Relaxed surfaces of Ta4C3ClS (R3m)

Miller indices refer to the conventional cell with roughly a = 3.2 Å, c = 43.0 Å. A slab's termination, or an adsorbate's site, needn't be the most stable one. Unless it was free, the lattice is the bulk crystal's, which may come from another functional.

A (0001) slab (3 C, 1 Cl, 1 S and 4 Ta atoms), relaxed in r2SCAN with the first 3 atoms held:
9
Lattice="3.1698 0 0 -1.5849 2.7451 0 0 0 26.0048" pbc="T T F"
Ta 1.585 0.915 11.774
C 0 1.83 13.068
Ta 0 0 14.408
Cl 0 0 7.433
Ta 0 1.83 9.283
C 0 0 10.474
C 1.585 0.915 15.618
Ta 0 1.83 16.902
S 1.585 0.915 18.553
